Relaxed structures: amorphous Hf75Ta25 oxide

A learned potential made each cell by melting and quenching, and DFT then relaxed it at 0 K.

A cell of the glass, with its volume free (Hf24O68Ta8), relaxed in r2SCAN+rVV10:
100
Lattice="10.6473 0 0 0 10.6473 0 0 0 10.6473" pbc="T T T"
O 5.89 6.032 0.146
Hf 6.792 0.101 0.298
O 0.112 1.976 0.635
O 4.986 0.901 0.842
Hf 10.252 7.758 0.772
O 8.627 0.729 0.901
Hf 7.679 5.782 0.979
Hf 5.218 7.724 1.09
Hf 8.795 2.687 1.317
O 0.308 9.753 1.27
O 1.927 4.144 1.592
O 2.587 1.022 1.793
O 4.772 3.504 1.779
O 9.461 6.108 1.877
O 7.342 4.12 2.033
Ta 1.195 2.182 2.182
O 1.226 7.09 2.186
O 6.924 7.286 2.191
O 4.009 6.273 2.326
O 3.857 8.789 2.303
O 6.316 9.868 2.298
O 10.21 3.495 2.539
Hf 4.207 0.182 2.588
O 9.254 8.428 2.629
Ta 3.548 4.481 2.845
Hf 0.261 5.328 2.926
O 7.784 1.934 3.04
Ta 6.239 3.118 3.276
Hf 10.559 9.836 3.335
O 0.274 1.146 3.406
Ta 2.765 7.506 3.356
Ta 7.511 8.884 3.428
O 5.133 1.647 3.573
O 2.419 3.036 3.676
O 1.666 8.942 3.876
O 8.694 10.328 4.097
O 4.844 4.302 4.231
O 2.234 5.683 4.152
O 3.172 0.29 4.482
O 9.92 5.347 4.56
O 6.419 8.193 4.701
O 7.143 3.368 4.963
Hf 8.152 1.492 5.101
O 3.722 7.9 5.056
O 6.642 0.324 5.436
Hf 3.061 2.152 5.413
O 9.213 7.906 5.456
O 0.355 9.949 5.593
Hf 2.514 9.498 5.821
O 6.833 5.846 5.874
Hf 8.874 5.937 6.091
O 9.762 1.95 6.153
O 4.695 2.507 6.334
O 1.871 3.583 6.378
Hf 5.547 7.396 6.413
O 1.362 7.572 6.363
Hf 5.961 4.021 6.595
Hf 2.015 5.571 6.582
O 2.048 1.135 6.835
Ta 10.368 8.631 6.791
O 4.392 5.392 6.864
O 4.054 10.328 7.033
O 7.115 2.141 7.149
O 0.077 5.492 7.092
O 6.55 8.975 7.227
Hf 5.991 0.311 7.297
Hf 0.373 2.159 7.615
O 8.357 4.505 7.703
O 9.136 7.178 7.813
O 3.928 7.677 7.798
O 1.848 9.449 7.774
O 9.537 9.673 8.133
O 6.361 6.804 8.315
Ta 2.946 0.527 8.611
O 2.379 5.832 8.614
O 5.786 3.915 8.721
O 4.812 1.226 8.834
Hf 7.809 2.888 8.861
O 0.419 3.745 8.857
Hf 7.712 8.439 8.882
O 7.199 0 8.991
O 1.02 0.749 9.042
O 9.384 1.716 8.957
Hf 9.783 5.463 8.987
Hf 4.701 5.894 9.015
Ta 2.528 8.099 9.085
O 2.813 2.343 9.654
O 0.739 8.109 9.725
O 3.177 9.768 9.859
Hf 1.859 4.36 10.092
Hf 10.093 0.093 10.169
O 8.643 6.801 10.168
Hf 4.778 2.707 10.278
O 3.845 4.525 10.3
O 8.674 4.17 10.404
O 3.705 7.277 10.389
O 6.198 8.805 10.409
O 0.445 5.726 10.541
O 8.854 9.138 10.529
O 6.878 2.279 10.598

A cell of the glass, with its volume free (Hf24O68Ta8), relaxed in r2SCAN+rVV10:
100
Lattice="10.7773 0 0 0 10.7773 0 0 0 10.7773" pbc="T T T"
O 2.358 2.189 0.043
O 9.531 0.146 0.131
O 4.11 9.122 0.112
O 10.618 7.81 0.29
O 6.583 5.885 0.385
Hf 7.664 9.777 0.433
O 8.691 4.291 0.536
Hf 3.178 0.09 0.691
O 0.892 4.509 0.742
Hf 1.267 6.417 0.817
Hf 8.991 2.228 0.889
Hf 5.157 7.399 1.074
Hf 0.081 9.66 1.242
O 7.306 1.032 1.307
O 3.17 6.775 1.345
O 4.885 1.126 1.357
Ta 1.585 2.949 1.559
O 6.415 8.9 1.725
O 2.053 9.18 1.729
O 8.96 9.058 1.829
O 10.704 2.153 1.942
Ta 7.409 4.862 1.859
O 5.937 3.554 2.211
O 2.453 1.141 2.412
O 2.943 3.992 2.39
O 5.699 5.931 2.642
O 8.237 3.037 2.735
O 4.456 8.294 2.81
O 0.996 6.947 2.85
O 8.509 5.655 3.119
O 0.025 10.2 3.127
Hf 6.32 1.638 3.221
Ta 2.637 8.06 3.211
Ta 4.479 4.518 3.333
O 5.06 0.118 3.73
O 0.465 4.517 3.726
O 4.422 2.461 3.807
Hf 9.159 9.398 3.829
Hf 5.937 9.126 3.893
O 7.58 10.758 3.884
O 3.454 6.098 4.006
Ta 3.251 0.984 4.232
Hf 9.345 3.957 4.228
O 2.721 9.836 4.16
O 7.573 8.059 4.35
Ta 0.77 6.115 4.774
O 10.169 7.871 4.968
O 1.953 1.978 5.143
O 6.756 2.231 5.121
O 1.976 7.735 5.058
O 9.749 2.235 5.16
O 4.929 4.423 5.171
O 7.799 4.585 5.408
O 4.732 8.313 5.364
O 9.96 5.526 5.628
Hf 8.129 6.647 5.672
O 9.277 10.119 5.751
Hf 4.306 6.272 6.024
O 3.911 0.3 6.066
Hf 8.155 1.059 6.11
O 1.854 5.291 6.125
Hf 3.031 9.196 6.216
O 6.272 6.365 6.286
Hf 0.509 2.148 6.527
Hf 6.353 3.831 6.608
O 1.185 9.982 6.605
Ta 10.428 8.912 6.739
O 6.767 10.636 6.843
O 8.729 7.678 7.302
O 7.92 2.647 7.406
O 0.492 7.347 7.44
O 3.258 7.344 7.381
O 9.926 1.023 7.479
O 10.664 3.759 7.528
O 4.971 2.308 7.651
O 4.732 4.908 7.671
Hf 5.13 0.303 7.765
Hf 1.021 5.463 8.035
O 3.747 9.638 8.127
O 1.659 1.61 8.194
O 7.288 4.857 8.38
O 10.174 9.441 8.659
Hf 3.275 2.691 8.93
Hf 8.96 3.73 8.861
O 2.367 4.377 8.935
O 9.957 5.59 9.115
Hf 0.053 0.629 9.23
Hf 9.482 7.564 9.259
Hf 3.3 8.054 9.298
Hf 5.654 5.113 9.432
O 6.505 0.056 9.705
O 4.191 0.913 9.7
O 1.76 6.83 9.66
O 4.777 6.883 9.805
O 10.147 2.421 9.926
O 7.508 2.579 10.087
O 7.847 8.204 10.064
O 4.913 3.388 10.184
O 1.396 10.484 10.475
Ta 5.899 1.643 10.607

A cell of the glass, with its volume free (Hf24O68Ta8), relaxed in r2SCAN+rVV10:
100
Lattice="10.816 0 0 0 10.816 0 0 0 10.816" pbc="T T T"
Hf 5.372 5.306 0.031
Hf 6.671 9.293 0.025
O 5.622 3.211 0.433
O 0.759 5.353 0.391
O 3.233 1.894 0.618
Hf 1.407 3.038 0.576
Hf 3.321 8.34 0.798
O 2.493 10.211 0.777
O 7.289 0.134 1.136
O 9.198 5.866 1.233
Hf 0.087 7.176 1.201
O 5.071 9.373 1.246
O 0.766 1.235 1.325
O 10.366 9.335 1.523
O 4.037 4.883 1.554
O 6.306 5.735 1.706
O 7.962 2.55 1.819
O 7.696 8.571 1.823
Hf 4.348 2.894 1.939
O 1.603 8.317 2.11
Ta 1.078 10.432 2.197
O 10.687 3.663 2.443
O 2.33 3.349 2.53
Hf 7.856 6.588 2.573
O 3.822 7.45 2.615
Hf 6.08 10.573 2.766
O 0.628 6.238 3.013
O 4.883 1.25 3.114
Ta 8.964 3.293 3.128
Hf 9.062 9.568 3.11
Hf 4.816 5.798 3.256
O 10.571 0.09 3.579
Ta 1.312 4.574 3.585
O 5.096 3.787 3.698
O 8.205 4.864 3.662
O 2.388 9.995 3.728
O 7.758 0.059 3.844
O 6.339 7.073 3.819
O 9.211 7.612 3.76
Hf 2.207 7.711 3.985
O 2.806 5.635 4.136
O 5.352 9.489 4.258
O 9.074 2.297 4.726
O 0.682 4.041 5.247
Hf 3.803 10.502 5.213
O 3.094 1.644 5.302
O 0.658 7.735 5.303
O 9.386 9.527 5.288
Hf 4.886 2.726 5.373
O 4.888 5.976 5.446
Hf 5.712 7.915 5.542
O 3.479 8.238 5.532
Ta 9.272 0.589 5.63
Ta 9.665 7.603 5.743
O 5.552 0.994 5.898
O 9.676 5.726 6.037
O 7.584 7.657 6.218
O 6.172 3.947 6.478
O 7.933 0.522 6.848
O 10.671 0.876 6.84
O 3.631 3.623 6.803
O 5.113 9.583 6.889
O 2.671 10.399 6.895
Ta 10.66 4.362 7.021
Ta 4.601 5.248 7.176
Hf 2.497 1.652 7.293
O 1.036 3.026 7.632
O 9.261 3.249 7.603
O 5.416 7.203 7.582
O 9.549 8.085 7.671
Hf 3.437 8.506 7.679
O 3.071 6.195 7.823
Hf 6.14 0.313 7.877
O 1.478 8.203 7.93
Hf 7.347 3.874 8.146
O 4.186 1.238 8.265
Hf 7.393 7.492 8.321
O 0.265 5.479 8.527
O 8.333 5.705 8.54
O 6.677 2.134 8.672
O 5.585 4.873 8.812
O 7.204 9.444 8.838
Hf 10.496 1.48 8.878
Ta 0.041 8.492 9.049
O 1.759 1.17 9.246
O 10.643 10.254 9.342
O 3.732 9.222 9.547
Hf 2.097 5.794 9.638
O 8.823 1.215 9.822
O 2.626 3.998 10.005
O 5.685 0.284 10.065
Hf 3.53 0.452 10.075
O 10.61 3.185 10.158
O 7.912 3.895 10.199
Hf 9.564 5.061 10.18
O 6.533 7.266 10.223
O 9.761 7.348 10.212
O 3.782 6.615 10.527
O 1.408 7.751 10.488
Hf 7.235 1.874 10.741

A cell of the glass, with its volume free (Hf24O68Ta8), relaxed in r2SCAN+rVV10:
100
Lattice="10.6083 0 0 0 10.6083 0 0 0 10.6083" pbc="T T T"
O 1.062 6.114 0.11
O 6.224 0.019 0.189
O 6.379 3.518 0.208
Ta 6.595 6.592 0.19
O 9.575 3.834 0.375
Hf 9.559 9.319 0.726
Hf 9.777 5.752 0.771
O 8.682 7.518 0.871
Ta 6.785 1.773 0.978
Hf 2.976 6.65 0.963
Hf 9.922 1.985 1.063
Hf 4.387 3.853 1.053
O 4.906 5.951 1.062
O 4.781 1.85 1.221
O 8.547 0.38 1.436
O 1.243 2.31 1.412
O 3.46 8.674 1.389
Hf 4.693 10.358 1.573
O 6.312 7.997 1.741
O 0.738 9.299 1.666
O 2.735 4.73 1.866
O 7.599 5.598 1.928
O 2.701 0.273 2.003
O 7.951 2.694 2.318
O 6.33 0.571 2.648
O 10.269 5.649 2.634
O 2.018 7.079 2.658
O 9.042 9.046 2.922
O 5.455 3.945 2.989
Hf 7.694 7.533 3.009
Ta 1.763 1.621 3.106
Hf 2.24 9.043 3.12
O 10.142 1.397 3.156
Ta 7.32 4.282 3.341
Hf 1.46 5.228 3.425
Hf 8.105 0.157 3.477
O 4.285 9.597 3.616
O 3.376 2.314 3.795
O 1.03 3.275 3.954
O 1.44 0.066 4.311
O 6.902 9.053 4.284
O 3.408 5.442 4.375
O 7.055 6.043 4.358
O 8.856 4.057 4.507
Hf 4.336 3.716 4.865
Hf 10 2.458 5
O 2.27 8.379 5.003
O 8.29 1.358 5.128
O 6.503 3.592 5.147
O 1.074 6.06 5.234
Ta 5.265 9.528 5.205
O 5.752 0.667 5.401
O 9.057 7.219 5.741
Hf 2.953 6.556 6.015
O 4.628 7.945 6.119
O 0.127 3.83 6.233
Hf 7.072 5.32 6.316
Hf 1.504 9.831 6.278
O 3.454 10.447 6.44
O 5.072 5.487 6.527
O 0.533 1.378 6.649
Hf 6.631 2.001 6.581
O 4.68 2.738 6.555
Hf 10.26 5.753 6.611
O 2.797 4.312 6.651
O 10.021 9.676 6.836
O 7.073 9.438 6.985
O 1.509 7.917 7.205
Ta 8.665 8.328 7.232
O 8.684 4.669 7.36
O 7.096 6.996 7.393
Hf 1.295 3.234 7.697
O 8.114 1.263 7.802
O 6.53 3.718 7.934
Hf 4.38 4.221 8.09
O 3.318 6.384 8.067
Hf 5.196 7.424 8.093
O 0.869 5.256 8.224
O 9.828 7.109 8.219
Ta 3.692 0.482 8.285
O 5.557 1.163 8.266
O 2.957 2.251 8.344
Hf 9.955 0.655 8.363
O 4.819 9.391 8.414
O 1.753 10.373 8.423
O 10.23 2.67 8.789
Ta 1.262 7.087 8.91
Hf 6.731 10.208 8.891
Hf 8.234 3.689 9.201
O 8.709 9.628 9.162
O 5.565 5.83 9.288
O 6.496 8.133 9.691
O 3.565 4.189 9.923
O 2.733 7.929 9.889
O 0.349 8.54 9.885
O 8.085 5.573 9.976
O 3.622 0.148 10.214
O 8.168 1.853 10.204
O 0.034 0.446 10.41
Hf 1.9 9.779 10.581

A cell of the glass, with its volume free (Hf24O68Ta8), relaxed in r2SCAN+rVV10:
100
Lattice="10.5685 0 0 0 10.5685 0 0 0 10.5685" pbc="T T T"
O 2.979 3.38 0.125
O 5.18 6.528 0.236
O 4.097 9.311 0.207
O 8.659 1.675 0.574
O 7.999 5.533 0.615
O 8.616 7.868 0.582
O 0.014 10.457 0.799
Ta 4.359 2.459 0.932
Hf 2.148 9.941 0.866
O 2.39 5.768 1.048
O 0.58 2.871 1.174
Hf 5.75 9.776 1.235
Hf 6.006 5.349 1.603
O 10.559 5.385 1.61
O 5.892 1.172 1.71
O 3.217 1.179 1.819
O 7.447 3.492 1.815
O 2.9 7.958 1.904
O 7.927 10.067 1.898
Hf 9.1 6.671 2.221
O 0.255 7.992 2.216
O 4.822 3.771 2.252
O 6.066 8.083 2.397
Hf 7.777 1.556 2.577
Hf 1.532 6.457 2.773
O 1.543 10.111 2.854
O 9.784 1.183 3.032
O 4.504 6.007 2.955
O 4.459 9.75 3.008
O 7.446 5.833 3.12
Ta 10.232 9.8 3.085
Hf 0.462 3.055 3.187
O 2.043 4.417 3.32
Ta 4.182 7.826 3.451
O 8.809 8.309 3.463
Hf 3.34 0.669 3.9
O 9.434 3.802 4.005
O 6.965 2.659 4.1
Hf 7.069 8.971 4.063
O 7.269 0.314 4.238
Ta 3.972 4.256 4.154
O 10.462 6.249 4.182
O 1.56 1.785 4.273
O 4.307 2.394 4.416
O 2.67 7.227 4.371
Hf 7.61 4.466 4.666
O 5.604 4.788 4.884
O 10.23 9.86 4.94
O 5.343 7.964 5.064
O 2.475 10.009 5.269
O 4.85 0.123 5.396
Hf 6.217 1.57 5.607
O 3.069 4.604 5.724
O 8.032 6.065 5.936
O 7.756 8.775 5.941
Hf 1.037 0.725 5.991
Ta 10.09 5.994 6.012
O 9.733 1.298 6.471
O 7.277 3.355 6.559
Hf 3.801 9.386 6.688
O 9.834 4.248 6.76
Hf 6.524 7.335 6.78
O 2.169 1.941 6.922
O 1.213 6.167 6.89
O 9.862 7.682 6.865
Hf 9.2 9.773 7.029
O 7.38 0.552 7.107
O 5.196 2.105 7.372
Hf 3.197 5.649 7.385
O 5.287 5.821 7.399
O 0.772 9.724 7.369
Hf 8.907 2.697 7.644
O 3.03 7.767 7.63
O 5.606 9.051 7.55
O 3.742 0.115 8.107
Hf 5.875 3.927 8.193
O 3.846 3.976 8.335
Hf 0.923 7.834 8.261
Hf 5.823 0.36 8.469
Hf 3.046 2.084 8.643
O 7.301 7.484 8.557
O 7.707 4.892 8.871
O 9.543 0.791 8.954
O 7.232 2.371 8.993
O 9.449 8.775 8.956
O 1.176 2.993 9.089
O 2.31 5.942 9.223
O 10.371 6.213 9.343
Ta 8.532 6.62 9.597
O 9.608 3.468 9.667
O 4.751 1.515 9.885
O 1.882 0.835 10.008
O 6.805 10.07 10.033
O 1.687 8.471 10.071
Ta 0.138 1.734 10.231
O 5.845 3.902 10.445
Ta 7.842 3.45 10.525
Hf 1.135 4.681 10.452
Hf 3.35 7.207 10.547
Hf 8.784 9.931 10.506
